Relaxed surfaces of GaTi3O8 (P-1)

Miller indices refer to the conventional cell with roughly a = 7.7 Å, b = 7.6 Å, c = 5.5 Å, alpha = 69.8°, beta = 69.6°, gamma = 90.1°. A slab's termination, or an adsorbate's site, needn't be the most stable one. Unless it was free, the lattice is the bulk crystal's, which may come from another functional.

A (100) slab with H added as an adsorbate (4 Ga, 1 H, 32 O and 12 Ti atoms, net moment 3 μB), relaxed in r2SCAN+U with the first 14 atoms held:
49
Lattice="5.4885 0 0 2.5624 7.0807 0 0 0 27.779" pbc="T T F"
O 3.578 0.717 6.112
O 4.863 4.265 6.194
O 2.224 3.237 6.85
O 3.537 6.738 6.92
Ga 1.989 1.316 7.048
Ti 3.366 4.801 7.057
O 5.702 1.939 7.524
O 6.959 5.512 7.524
Ti 5.972 3.864 7.613
Ti 4.77 0.276 7.788
O 3.045 0.973 8.557
O 4.252 4.443 8.584
O 5.083 0.152 9.644
O 6.39 3.729 9.658
Ti 3.342 0.815 10.381
Ti 4.736 4.322 10.531
O 5.022 6.219 10.619
O 3.715 2.677 10.668
O 1.622 1.435 11.135
Ti 1.912 3.343 11.239
O 2.946 4.964 11.21
Ga 3.221 6.859 11.217
O 4.398 0.389 12.091
O 5.744 3.946 12.063
O 2.288 3.137 13.208
O 3.643 6.696 13.203
Ti 6.12 3.744 14.03
Ga 4.815 0.227 14.073
O 5.088 2.122 14.065
O 6.414 5.651 14.152
O 4.316 4.413 14.594
O 3.018 0.864 14.684
Ti 3.294 2.765 14.741
Ti 4.696 6.266 14.911
O 1.642 3.361 15.61
O 2.957 6.94 15.646
O 3.785 2.671 16.685
O 4.972 6.076 16.741
Ti 3.273 6.814 17.498
O 1.052 1.601 17.702
Ti 2.055 3.233 17.654
O 2.31 5.156 17.734
Ti 4.677 2.3 18.201
Ga 6.046 5.775 18.245
O 4.531 0.358 18.386
O 5.809 3.851 18.455
O 3.15 2.78 19.077
O 4.516 6.45 19.179
H 2.164 0.184 19.651

A (100) slab (4 Ga, 32 O and 12 Ti atoms, net moment 4 μB), relaxed in r2SCAN+U with the first 14 atoms held:
48
Lattice="5.4885 0 0 2.5624 7.0807 0 0 0 27.779" pbc="T T F"
O 3.578 0.717 6.112
O 4.863 4.265 6.194
O 2.224 3.237 6.85
O 3.537 6.738 6.92
Ga 1.989 1.316 7.048
Ti 3.366 4.801 7.057
O 5.702 1.939 7.524
O 6.959 5.512 7.524
Ti 5.972 3.864 7.613
Ti 4.77 0.276 7.788
O 3.045 0.973 8.557
O 4.252 4.443 8.584
O 5.083 0.152 9.644
O 6.39 3.729 9.658
Ti 3.341 0.814 10.38
Ti 4.74 4.319 10.53
O 5.023 6.216 10.615
O 3.715 2.676 10.668
O 1.623 1.435 11.134
Ti 1.915 3.342 11.245
O 2.944 4.963 11.208
Ga 3.223 6.857 11.213
O 4.395 0.389 12.088
O 5.743 3.94 12.067
O 2.292 3.141 13.212
O 3.641 6.691 13.19
Ti 6.12 3.739 14.033
Ga 4.813 0.223 14.065
O 5.091 2.118 14.069
O 6.413 5.646 14.146
O 4.32 4.405 14.611
O 3.013 0.864 14.663
Ti 3.295 2.761 14.748
Ti 4.695 6.267 14.899
O 1.645 3.351 15.62
O 2.953 6.931 15.634
O 3.784 2.638 16.694
O 4.99 6.108 16.723
Ti 3.265 6.806 17.49
Ti 2.063 3.217 17.666
O 1.076 1.569 17.755
O 2.333 5.143 17.751
Ti 4.669 2.279 18.221
Ga 6.046 5.764 18.231
O 4.496 0.343 18.357
O 5.811 3.843 18.429
O 3.173 2.818 19.084
O 4.455 6.361 19.167
